Relaxed surfaces of PtTa2Se7 (C2/m)

Miller indices refer to the conventional cell with roughly a = 15.7 Å, b = 3.6 Å, c = 19.0 Å, beta = 109.4°. A slab's termination, or an adsorbate's site, needn't be the most stable one. Unless it was free, the lattice is the bulk crystal's, which may come from another functional.

A (100) slab (2 Pt, 14 Se and 4 Ta atoms), relaxed in RPBE:
20
Lattice="3.547 0 0 0 18.8216 0 0 0 20.9594" pbc="T T F"
Se 0 7.811 7.416
Se 0 5.193 7.972
Se 1.774 2.015 8.104
Se 0 17.92 8.989
Ta 1.774 6.804 9.099
Se 1.774 14.878 9.127
Pt 0 3.053 9.626
Se 1.774 9.467 9.856
Ta 1.774 0.636 10.212
Se 0 11.954 10.292
Se 1.774 4.518 10.667
Ta 0 15.836 10.747
Se 0 7.005 11.103
Pt 1.774 13.418 11.333
Se 0 1.593 11.832
Ta 0 9.667 11.861
Se 1.774 17.373 11.971
Se 0 14.456 12.856
Se 1.774 11.278 12.988
Se 1.774 8.66 13.544

A (100) slab with O added as an adsorbate (1 O, 4 Pt, 28 Se and 8 Ta atoms), relaxed in RPBE with the first 20 atoms held:
41
Lattice="7.0941 0 0 0 18.8216 0 0 0 20.9594" pbc="T T F"
Se 0 7.811 6.166
Se 3.547 7.811 6.166
Se 0 5.193 6.722
Se 3.547 5.193 6.722
Se 1.774 2.015 6.854
Se 5.321 2.015 6.854
Se 0 17.92 7.739
Se 3.547 17.92 7.739
Ta 1.774 6.804 7.849
Ta 5.321 6.804 7.849
Se 1.774 14.878 7.877
Se 5.321 14.878 7.877
Pt 0 3.053 8.376
Pt 3.547 3.053 8.376
Se 1.774 9.467 8.606
Se 5.321 9.467 8.606
Ta 1.774 0.636 8.962
Ta 5.321 0.636 8.962
Se 0 11.954 9.042
Se 3.547 11.954 9.042
Se 1.77 4.518 9.414
Se 5.318 4.515 9.422
Ta 0.101 15.863 9.54
Ta 3.457 15.857 9.557
Se 0 7.001 9.851
Se 3.547 7.003 9.853
Pt 1.774 13.389 10.09
Pt 5.323 13.383 10.091
O 1.801 16.68 10.137
Se 3.525 1.641 10.542
Ta 3.555 9.661 10.618
Ta 7.087 9.662 10.618
Se 5.32 17.365 10.701
Se 6.849 1.846 10.769
Se 0.008 14.441 11.616
Se 3.547 14.424 11.624
Se 1.081 0.125 11.654
Se 1.774 11.259 11.747
Se 5.322 11.295 11.723
Se 1.774 8.641 12.29
Se 5.321 8.621 12.277

A (100) slab with O added as an adsorbate (1 O, 4 Pt, 28 Se and 8 Ta atoms), relaxed in RPBE with the first 20 atoms held:
41
Lattice="7.0941 0 0 0 18.8216 0 0 0 20.9594" pbc="T T F"
Se 0 7.811 6.166
Se 3.547 7.811 6.166
Se 0 5.193 6.722
Se 3.547 5.193 6.722
Se 1.774 2.015 6.854
Se 5.321 2.015 6.854
Se 0 17.92 7.739
Se 3.547 17.92 7.739
Ta 1.774 6.804 7.849
Ta 5.321 6.804 7.849
Se 1.774 14.878 7.877
Se 5.321 14.878 7.877
Pt 0 3.053 8.376
Pt 3.547 3.053 8.376
Se 1.774 9.467 8.606
Se 5.321 9.467 8.606
Ta 1.774 0.636 8.962
Ta 5.321 0.636 8.962
Se 0 11.954 9.042
Se 3.547 11.954 9.042
Se 1.773 4.522 9.418
Se 5.321 4.522 9.418
Ta 0.002 15.845 9.5
Ta 3.549 15.846 9.506
Se 0 7.01 9.829
Se 3.547 7.04 9.86
Pt 1.774 13.393 10.086
Pt 5.321 13.392 10.085
Se 0 1.592 10.582
Se 3.547 1.592 10.582
Ta 0 9.66 10.59
Ta 3.547 9.7 10.615
Se 1.771 17.376 10.724
Se 5.321 17.376 10.725
Se 0.001 14.464 11.601
Se 3.548 14.481 11.611
Se 1.811 11.318 11.741
Se 5.284 11.317 11.742
O 0.002 8.871 12.195
Se 2.387 8.737 12.848
Se 4.711 8.736 12.846

A (100) slab (4 Pt, 28 Se and 8 Ta atoms), relaxed in RPBE with the first 20 atoms held:
40
Lattice="7.0941 0 0 0 18.8216 0 0 0 20.9594" pbc="T T F"
Se 0 7.811 6.166
Se 3.547 7.811 6.166
Se 0 5.193 6.722
Se 3.547 5.193 6.722
Se 1.774 2.015 6.854
Se 5.321 2.015 6.854
Se 0 17.92 7.739
Se 3.547 17.92 7.739
Ta 1.774 6.804 7.849
Ta 5.321 6.804 7.849
Se 1.774 14.878 7.877
Se 5.321 14.878 7.877
Pt 0 3.053 8.376
Pt 3.547 3.053 8.376
Se 1.774 9.467 8.606
Se 5.321 9.467 8.606
Ta 1.774 0.636 8.962
Ta 5.321 0.636 8.962
Se 0 11.954 9.042
Se 3.547 11.954 9.042
Se 1.773 4.517 9.417
Se 5.32 4.517 9.417
Ta 0.067 15.837 9.497
Ta 3.613 15.845 9.499
Se 0 7.003 9.855
Se 3.548 7.004 9.854
Pt 1.78 13.415 10.083
Pt 5.329 13.417 10.084
Se -0.001 1.593 10.583
Se 3.547 1.592 10.583
Ta 0.002 9.666 10.611
Ta 3.549 9.666 10.61
Se 1.743 17.378 10.73
Se 5.292 17.377 10.731
Se 0.013 14.455 11.605
Se 3.559 14.454 11.602
Se 1.778 11.277 11.737
Se 5.325 11.277 11.737
Se 1.775 8.655 12.291
Se 5.322 8.66 12.296

A (100) slab with CO added as an adsorbate (1 C, 1 O, 4 Pt, 28 Se and 8 Ta atoms), relaxed in RPBE with the first 20 atoms held:
42
Lattice="7.0941 0 0 0 18.8216 0 0 0 20.9594" pbc="T T F"
Se 0 7.811 6.166
Se 3.547 7.811 6.166
Se 0 5.193 6.722
Se 3.547 5.193 6.722
Se 1.774 2.015 6.854
Se 5.321 2.015 6.854
Se 0 17.92 7.739
Se 3.547 17.92 7.739
Ta 1.774 6.804 7.849
Ta 5.321 6.804 7.849
Se 1.774 14.878 7.877
Se 5.321 14.878 7.877
Pt 0 3.053 8.376
Pt 3.547 3.053 8.376
Se 1.774 9.467 8.606
Se 5.321 9.467 8.606
Ta 1.774 0.636 8.962
Ta 5.321 0.636 8.962
Se 0 11.954 9.042
Se 3.547 11.954 9.042
Se 1.774 4.517 9.417
Se 5.321 4.517 9.417
Ta 0 15.839 9.498
Ta 3.547 15.839 9.498
Se 0 7.005 9.854
Se 3.547 7.004 9.854
Pt 1.773 13.418 10.082
Pt 5.321 13.418 10.082
Se 0 1.595 10.582
Se 3.547 1.595 10.582
Ta 0.001 9.668 10.612
Ta 3.547 9.667 10.612
Se 1.774 17.375 10.723
Se 5.321 17.375 10.723
Se 0 14.457 11.604
Se 3.547 14.457 11.604
Se 1.774 11.281 11.735
Se 5.321 11.279 11.737
Se 1.774 8.658 12.293
Se 5.321 8.659 12.294
O 5.203 5.437 15.791
C 5.441 4.341 15.992

A (100) slab (4 Pt, 28 Se and 8 Ta atoms), relaxed in RPBE:
40
Lattice="3.547 0 0 0 18.8216 0 0 0 27.668" pbc="T T F"
Se 0 8.263 6.229
Se 0 5.646 6.787
Se 1.774 2.471 6.918
Se 0 18.376 7.799
Ta 1.774 7.257 7.913
Se 1.774 15.335 7.932
Pt 0 3.507 8.442
Se 1.774 9.921 8.667
Ta 1.774 1.09 9.026
Se 0 12.409 9.101
Se 1.774 4.971 9.483
Ta 0 16.289 9.553
Se 0 7.459 9.917
Pt 1.774 13.875 10.139
Se 0 2.046 10.647
Ta 0 10.123 10.671
Se 1.774 17.826 10.78
Se 0 14.91 11.662
Se 1.774 11.733 11.798
Se 1.774 9.12 12.357
Se 1.774 5.001 15.311
Se 1.774 2.388 15.87
Se 0 18.033 16.006
Se 1.774 15.117 16.888
Ta 0 3.998 16.997
Se 0 12.075 17.021
Pt 1.774 0.246 17.529
Se 0 6.662 17.751
Ta 0 16.653 18.115
Se 1.774 9.15 18.185
Se 0 1.712 18.567
Ta 1.774 13.031 18.642
Se 1.774 4.2 19.001
Pt 0 10.614 19.226
Se 1.774 17.608 19.736
Ta 1.774 6.864 19.755
Se 0 14.567 19.869
Se 1.774 11.65 20.75
Se 0 8.475 20.881
Se 0 5.858 21.438

A (100) slab with H added as an adsorbate (1 H, 8 Pt, 56 Se and 16 Ta atoms), relaxed in RPBE with the first 40 atoms held:
81
Lattice="7.0941 0 0 0 18.8216 0 0 0 27.668" pbc="T T F"
Se 0 8.263 4.979
Se 3.547 8.263 4.979
Se 0 5.646 5.537
Se 3.547 5.646 5.537
Se 1.774 2.471 5.668
Se 5.321 2.471 5.668
Se 0 18.376 6.549
Se 3.547 18.376 6.549
Ta 1.774 7.257 6.663
Ta 5.321 7.257 6.663
Se 1.774 15.335 6.682
Se 5.321 15.335 6.682
Pt 0 3.507 7.192
Pt 3.547 3.507 7.192
Se 1.774 9.921 7.417
Se 5.321 9.921 7.417
Ta 1.774 1.09 7.776
Ta 5.321 1.09 7.776
Se 0 12.409 7.851
Se 3.547 12.409 7.851
Se 1.774 4.971 8.233
Se 5.321 4.971 8.233
Ta 0 16.289 8.303
Ta 3.547 16.289 8.303
Se 0 7.459 8.667
Se 3.547 7.459 8.667
Pt 1.774 13.875 8.889
Pt 5.321 13.875 8.889
Se 0 2.046 9.397
Se 3.547 2.046 9.397
Ta 0 10.123 9.421
Ta 3.547 10.123 9.421
Se 1.774 17.826 9.53
Se 5.321 17.826 9.53
Se 0 14.91 10.412
Se 3.547 14.91 10.412
Se 1.774 11.733 10.548
Se 5.321 11.733 10.548
Se 1.774 9.12 11.107
Se 5.321 9.12 11.107
Se 1.774 5.056 14.264
Se 5.32 5.056 14.264
Se 1.774 2.379 14.785
Se 5.32 2.379 14.785
Se 0 18.021 14.895
Se 3.547 18.025 14.894
Se 1.768 15.085 15.792
Se 5.326 15.085 15.792
Ta 0 4 15.902
Ta 3.547 3.996 15.904
Se 3.547 12.047 15.992
Se 0 11.961 16.061
Pt 1.773 0.259 16.409
Pt 5.322 0.259 16.409
Se 3.547 6.664 16.717
Se 0 6.635 16.758
Ta 0 16.634 17.002
Ta 3.547 16.624 16.989
Se 1.795 9.104 17.116
Se 5.299 9.104 17.116
Se 0 1.707 17.465
Se 3.547 1.705 17.466
Ta 1.789 13.052 17.609
Ta 5.305 13.052 17.609
Se 1.785 4.196 17.917
Se 5.309 4.196 17.917
Pt 0 10.507 18.209
Pt 3.547 10.585 18.172
Se 1.778 17.616 18.603
Se 5.316 17.616 18.603
Ta 1.805 6.856 18.718
Ta 5.289 6.856 18.718
Se 0 14.575 18.806
Se 3.547 14.579 18.819
Se 1.781 11.654 19.701
Se 5.313 11.654 19.701
Se 0 8.541 19.801
Se 3.547 8.522 19.821
Se 0 5.52 20.363
Se 3.547 5.852 20.417
H 0 6.502 21.488

A (100) slab with H added as an adsorbate (1 H, 8 Pt, 56 Se and 16 Ta atoms), relaxed in RPBE with the first 40 atoms held:
81
Lattice="7.0941 0 0 0 18.8216 0 0 0 27.668" pbc="T T F"
Se 0 8.263 4.979
Se 3.547 8.263 4.979
Se 0 5.646 5.537
Se 3.547 5.646 5.537
Se 1.774 2.471 5.668
Se 5.321 2.471 5.668
Se 0 18.376 6.549
Se 3.547 18.376 6.549
Ta 1.774 7.257 6.663
Ta 5.321 7.257 6.663
Se 1.774 15.335 6.682
Se 5.321 15.335 6.682
Pt 0 3.507 7.192
Pt 3.547 3.507 7.192
Se 1.774 9.921 7.417
Se 5.321 9.921 7.417
Ta 1.774 1.09 7.776
Ta 5.321 1.09 7.776
Se 0 12.409 7.851
Se 3.547 12.409 7.851
Se 1.774 4.971 8.233
Se 5.321 4.971 8.233
Ta 0 16.289 8.303
Ta 3.547 16.289 8.303
Se 0 7.459 8.667
Se 3.547 7.459 8.667
Pt 1.774 13.875 8.889
Pt 5.321 13.875 8.889
Se 0 2.046 9.397
Se 3.547 2.046 9.397
Ta 0 10.123 9.421
Ta 3.547 10.123 9.421
Se 1.774 17.826 9.53
Se 5.321 17.826 9.53
Se 0 14.91 10.412
Se 3.547 14.91 10.412
Se 1.774 11.733 10.548
Se 5.321 11.733 10.548
Se 1.774 9.12 11.107
Se 5.321 9.12 11.107
Se 1.773 5.028 14.148
Se 5.321 5.028 14.148
Se 1.771 2.359 14.672
Se 5.323 2.359 14.672
Se 0 17.991 14.783
Se 3.547 17.996 14.781
Se 1.766 15.051 15.687
Se 5.328 15.051 15.687
Ta 0 3.981 15.798
Ta 3.547 3.972 15.788
Se 3.547 12.014 15.903
Se 0 11.92 15.973
Pt 1.772 0.233 16.295
Pt 5.322 0.233 16.295
Se 0 6.619 16.646
Se 3.547 6.638 16.623
Ta 0 16.607 16.892
Ta 3.547 16.595 16.874
Se 1.797 9.071 17.02
Se 5.297 9.071 17.02
Se 3.547 1.679 17.349
Se 0 1.682 17.35
Ta 1.791 13.024 17.518
Ta 5.303 13.024 17.518
Se 1.79 4.177 17.805
Se 5.304 4.177 17.805
Pt 0 10.476 18.111
Pt 3.547 10.551 18.081
Se 1.779 17.59 18.489
Se 5.315 17.59 18.489
Ta 1.796 6.827 18.625
Ta 5.298 6.827 18.625
Se 0 14.553 18.704
Se 3.547 14.558 18.715
Se 1.782 11.63 19.607
Se 5.312 11.63 19.607
Se 0 8.531 19.728
Se 3.547 8.485 19.725
H 0 4.231 19.983
Se 3.547 5.802 20.295
Se 0 5.676 20.361

A (100) slab (8 Pt, 56 Se and 16 Ta atoms), relaxed in RPBE with the first 40 atoms held:
80
Lattice="7.0941 0 0 0 18.8216 0 0 0 27.668" pbc="T T F"
Se 0 8.263 4.979
Se 3.547 8.263 4.979
Se 0 5.646 5.537
Se 3.547 5.646 5.537
Se 1.774 2.471 5.668
Se 5.321 2.471 5.668
Se 0 18.376 6.549
Se 3.547 18.376 6.549
Ta 1.774 7.257 6.663
Ta 5.321 7.257 6.663
Se 1.774 15.335 6.682
Se 5.321 15.335 6.682
Pt 0 3.507 7.192
Pt 3.547 3.507 7.192
Se 1.774 9.921 7.417
Se 5.321 9.921 7.417
Ta 1.774 1.09 7.776
Ta 5.321 1.09 7.776
Se 0 12.409 7.851
Se 3.547 12.409 7.851
Se 1.774 4.971 8.233
Se 5.321 4.971 8.233
Ta 0 16.289 8.303
Ta 3.547 16.289 8.303
Se 0 7.459 8.667
Se 3.547 7.459 8.667
Pt 1.774 13.875 8.889
Pt 5.321 13.875 8.889
Se 0 2.046 9.397
Se 3.547 2.046 9.397
Ta 0 10.123 9.421
Ta 3.547 10.123 9.421
Se 1.774 17.826 9.53
Se 5.321 17.826 9.53
Se 0 14.91 10.412
Se 3.547 14.91 10.412
Se 1.774 11.733 10.548
Se 5.321 11.733 10.548
Se 1.774 9.12 11.107
Se 5.321 9.12 11.107
Se 1.773 4.894 14.228
Se 5.321 4.894 14.228
Se 1.774 2.271 14.789
Se 5.32 2.271 14.789
Se 0 17.922 14.921
Se 3.547 17.923 14.92
Se 1.773 15.004 15.797
Se 5.321 15.004 15.797
Ta 0 3.885 15.91
Ta 3.547 3.887 15.91
Se 0 11.96 15.938
Se 3.547 11.963 15.94
Pt 1.773 0.139 16.445
Pt 5.321 0.139 16.445
Se 0 6.549 16.662
Se 3.547 6.551 16.663
Ta 0 16.537 17.026
Ta 3.547 16.539 17.023
Se 1.774 9.034 17.095
Se 5.32 9.034 17.095
Se 0 1.603 17.488
Se 3.547 1.602 17.486
Ta 1.773 12.923 17.559
Ta 5.321 12.923 17.559
Se 1.773 4.088 17.918
Se 5.321 4.088 17.918
Pt 0 10.499 18.138
Pt 3.547 10.498 18.139
Se 1.774 17.499 18.646
Se 5.32 17.499 18.646
Ta 1.773 6.752 18.668
Ta 5.322 6.752 18.668
Se 0 14.457 18.788
Se 3.547 14.456 18.784
Se 1.774 11.538 19.663
Se 5.32 11.538 19.663
Se 0 8.372 19.786
Se 3.547 8.365 19.793
Se 0 5.748 20.352
Se 3.547 5.751 20.355

A (100) slab with S added as an adsorbate (8 Pt, 1 S, 56 Se and 16 Ta atoms), relaxed in RPBE with the first 40 atoms held:
81
Lattice="7.0941 0 0 0 18.8216 0 0 0 27.668" pbc="T T F"
Se 0 8.263 4.979
Se 3.547 8.263 4.979
Se 0 5.646 5.537
Se 3.547 5.646 5.537
Se 1.774 2.471 5.668
Se 5.321 2.471 5.668
Se 0 18.376 6.549
Se 3.547 18.376 6.549
Ta 1.774 7.257 6.663
Ta 5.321 7.257 6.663
Se 1.774 15.335 6.682
Se 5.321 15.335 6.682
Pt 0 3.507 7.192
Pt 3.547 3.507 7.192
Se 1.774 9.921 7.417
Se 5.321 9.921 7.417
Ta 1.774 1.09 7.776
Ta 5.321 1.09 7.776
Se 0 12.409 7.851
Se 3.547 12.409 7.851
Se 1.774 4.971 8.233
Se 5.321 4.971 8.233
Ta 0 16.289 8.303
Ta 3.547 16.289 8.303
Se 0 7.459 8.667
Se 3.547 7.459 8.667
Pt 1.774 13.875 8.889
Pt 5.321 13.875 8.889
Se 0 2.046 9.397
Se 3.547 2.046 9.397
Ta 0 10.123 9.421
Ta 3.547 10.123 9.421
Se 1.774 17.826 9.53
Se 5.321 17.826 9.53
Se 0 14.91 10.412
Se 3.547 14.91 10.412
Se 1.774 11.733 10.548
Se 5.321 11.733 10.548
Se 1.774 9.12 11.107
Se 5.321 9.12 11.107
Se 1.765 5.052 14.316
Se 5.311 5.052 14.316
Se 1.765 2.374 14.792
Se 5.311 2.375 14.792
Se 3.538 18.002 14.86
Se 7.085 18.002 14.855
Se 1.767 15.05 15.745
Se 5.308 15.05 15.745
Ta 3.538 3.971 15.942
Ta 7.085 3.972 15.943
Se 7.085 12.041 15.886
Se 3.538 11.935 15.979
Pt 1.763 0.22 16.388
Pt 5.313 0.22 16.388
Se 3.538 6.614 16.81
Se 7.085 6.597 16.823
Ta 7.085 16.593 16.947
Ta 3.538 16.6 16.957
Se 1.735 9.075 17.232
Se 5.341 9.076 17.232
Se 3.538 1.657 17.462
Se 7.085 1.659 17.464
Ta 1.751 12.98 17.534
Ta 5.325 12.98 17.534
Se 1.776 4.129 17.96
Se 5.3 4.129 17.96
Pt 7.085 10.642 18.14
Pt 3.538 10.534 18.226
Se 1.761 17.561 18.57
Se 5.314 17.561 18.57
Se 3.537 14.533 18.729
Se 7.084 14.542 18.741
Ta 1.787 6.791 18.817
Ta 5.289 6.791 18.816
Se 1.748 11.66 19.677
Se 5.328 11.66 19.677
Se 3.538 8.469 19.88
Se 7.085 8.465 20.049
Se 7.084 5.351 20.335
Se 3.538 5.747 20.457
S 7.084 6.917 21.945

A (100) slab with S added as an adsorbate (8 Pt, 1 S, 56 Se and 16 Ta atoms), relaxed in RPBE with the first 40 atoms held:
81
Lattice="7.0941 0 0 0 18.8216 0 0 0 27.668" pbc="T T F"
Se 0 8.263 4.979
Se 3.547 8.263 4.979
Se 0 5.646 5.537
Se 3.547 5.646 5.537
Se 1.774 2.471 5.668
Se 5.321 2.471 5.668
Se 0 18.376 6.549
Se 3.547 18.376 6.549
Ta 1.774 7.257 6.663
Ta 5.321 7.257 6.663
Se 1.774 15.335 6.682
Se 5.321 15.335 6.682
Pt 0 3.507 7.192
Pt 3.547 3.507 7.192
Se 1.774 9.921 7.417
Se 5.321 9.921 7.417
Ta 1.774 1.09 7.776
Ta 5.321 1.09 7.776
Se 0 12.409 7.851
Se 3.547 12.409 7.851
Se 1.774 4.971 8.233
Se 5.321 4.971 8.233
Ta 0 16.289 8.303
Ta 3.547 16.289 8.303
Se 0 7.459 8.667
Se 3.547 7.459 8.667
Pt 1.774 13.875 8.889
Pt 5.321 13.875 8.889
Se 0 2.046 9.397
Se 3.547 2.046 9.397
Ta 0 10.123 9.421
Ta 3.547 10.123 9.421
Se 1.774 17.826 9.53
Se 5.321 17.826 9.53
Se 0 14.91 10.412
Se 3.547 14.91 10.412
Se 1.774 11.733 10.548
Se 5.321 11.733 10.548
Se 1.774 9.12 11.107
Se 5.321 9.12 11.107
Se 1.777 5.05 14.149
Se 5.324 5.125 14.137
Se 5.324 2.336 14.632
Se 1.777 2.416 14.623
Se 0.033 18.02 14.609
Se 3.522 18.02 14.609
Se 1.777 15.067 15.508
Se 5.324 15.078 15.498
Ta 3.604 3.989 15.745
Ta 7.044 3.989 15.745
Se 0.006 12.029 15.71
Se 3.549 12.03 15.71
Pt 5.324 0.223 16.135
Pt 1.777 0.232 16.177
Se 0.008 6.663 16.536
Se 3.546 6.663 16.537
Ta 0.006 16.625 16.699
Ta 3.549 16.625 16.699
Se 5.324 9.148 16.934
Se 1.777 9.152 16.94
Se 0.001 1.643 17.285
Se 3.553 1.643 17.286
Ta 1.777 13.03 17.311
Ta 5.324 13.032 17.303
Se 5.324 4.194 17.801
Se 1.777 4.368 17.755
Pt 0.003 10.631 17.951
Pt 3.551 10.632 17.951
Se 1.777 17.55 18.343
Se 5.324 17.586 18.319
Ta 5.325 6.883 18.541
Se 0.002 14.576 18.507
Se 3.553 14.576 18.507
Ta 1.777 6.936 18.588
S 1.78 2.84 19.328
Se 5.324 11.705 19.445
Se 1.777 11.695 19.452
Se 7.079 8.543 19.65
Se 3.569 8.543 19.65
Se 0.005 5.909 20.243
Se 3.549 5.911 20.245
